Relaxed crystal structures

KScSnO4 (Pm), relaxed in r2SCAN:
{"group": "Pm", "cell": {"a": 5.457, "b": 3.185, "c": 6.676, "beta": 108.06}, "sites": [["K", "1a", 0, 0, 0], ["Sc", "1a", 0.1783, 0, 0.5214], ["Sn", "1b", 0.6619, 0.5, 0.4804], ["O", "1a", 0.5785, 0, 0.6574], ["O", "1a", 0.7722, 0, 0.3252], ["O", "1b", 0.0497, 0.5, 0.6688], ["O", "1b", 0.2687, 0.5, 0.3397]]}

KBeAsO4 (P63), relaxed in r2SCAN:
{"group": "P6_3", "cell": {"a": 4.999, "c": 8.67}, "sites": [["K", "2a", 0, 0, 0.25], ["Be", "2b", "1/3", "2/3", 0.0721], ["As", "2b", "1/3", "2/3", 0.455], ["O", "2b", "1/3", "2/3", 0.2618], ["O", "6c", 0.6237, 0.9938, 0.0146]]}

KNiAsO4 (R-3), relaxed in r2SCAN:
{"group": "R-3", "cell": {"a": 4.98, "c": 28.633}, "sites": [["K", "6c", 0, 0, 0.2888], ["Ni", "6c", 0, 0, 0.1654], ["As", "6c", 0, 0, 0.4396], ["O", "6c", 0, 0, 0.3812], ["O", "18f", 0.004, 0.3426, 0.125]]}

KTiO(BO3) (P3), relaxed in r2SCAN:
{"group": "P3", "cell": {"a": 5.221, "c": 3.864}, "sites": [["K", "1a", 0, 0, 0.5], ["Ti", "1b", "1/3", "2/3", 0.0285], ["B", "1c", "2/3", "1/3", -0.0074], ["O", "1b", "1/3", "2/3", 0.4871], ["O", "3d", 0.652, 0.0635, -0.008]]}

KVO(BO3) (P-6), relaxed in r2SCAN:
{"group": "P-6", "cell": {"a": 5.21, "c": 3.714}, "sites": [["K", "1a", 0, 0, 0], ["V", "1d", "1/3", "2/3", 0.5], ["B", "1f", "2/3", "1/3", 0.5], ["O", "1c", "1/3", "2/3", 0], ["O", "3k", 0.4155, 0.0601, 0.5]]}
